Crystal record: Pd6TeSe7 (Cm)

Pd6TeSe7 was derived from Pd3Te4 (R-3m; itself a constructed crystal) by replacing 87.5% of the Te by Se in an ordered pattern.

Method
The geometry is from r2SCAN+D3(BJ) (our DFT code, 500 eV cutoff) under symmetry constraints. Single-point runs followed with the hybrid HSE06+D3(BJ) (our DFT code). Values from rVV10 (our DFT code) follow a separate relaxation.

Computing times, on virtual CPUs of a shared Intel Xeon server
Method | k-points | One run
r2SCAN+D3(BJ) (our DFT code) | 7×4×7 | 5.7 min on 2 CPUs
r2SCAN+D3(BJ) (VASP) | 7×4×7 | not given
rVV10 (our DFT code) | 7×4×7 | 3.7 min on 2 CPUs
HSE06+D3(BJ) (our DFT code) | 7×4×7 | 3 min on 16 CPUs
One run is the wall time to compute the 14-atom cell from scratch, at fixed geometry with those k-points, plus any analysis of its bands, orbitals and charges, which differs between methods.

HSE06+D3(BJ) tends to make a metal's bands too wide and its moments too large, so a GGA is often nearer to measurement. The density of states is a broadened average over interpolated bands, and can be 20% or more from the value at the Fermi level itself.

Properties
Property | Method and value
Formation energy (eV/atom) | r2SCAN+D3(BJ) gives −0.285, rVV10 gives −0.231
Volume per atom (Å³) | r2SCAN+D3(BJ) gives 19.80, rVV10 gives 21.16
Density of states within 0.4 eV of E_F (states/eV per atom) | r2SCAN+D3(BJ) gives 0.40, HSE06+D3(BJ) gives 0.33, rVV10 gives 0.48

It has no band gap in r2SCAN+D3(BJ), and the states at the Fermi level are mainly Se p and Pd d. It has none in HSE06+D3(BJ) either.

Stability
Its r2SCAN+D3(BJ) energy of mixing from Pd3Te4 and Pd3Se4 in the R-3m structure is +4 meV/atom.

Structure
The crystal is monoclinic, Cm (No. 8), with a = 22.456 Å, b = 3.777 Å, c = 6.566 Å, β = 95.5°. Its sites are Pd 2a (0.9982, 0, 0.995), 2a (0.4972, 0, 0.506), 2a (0.2169, 0, 0.071), 2a (0.7175, 0, 0.574), 2a (0.7851, 0, 0.927), 2a (0.2846, 0, 0.426); Se 2a (0.4427, 0, 0.151), 2a (0.9374, 0, 0.648), 2a (0.5550, 0, 0.850), 2a (0.1668, 0, 0.722), 2a (0.6670, 0, 0.224), 2a (0.8349, 0, 0.276), 2a (0.3346, 0, 0.775); Te 2a (0.0621, 0, 0.355).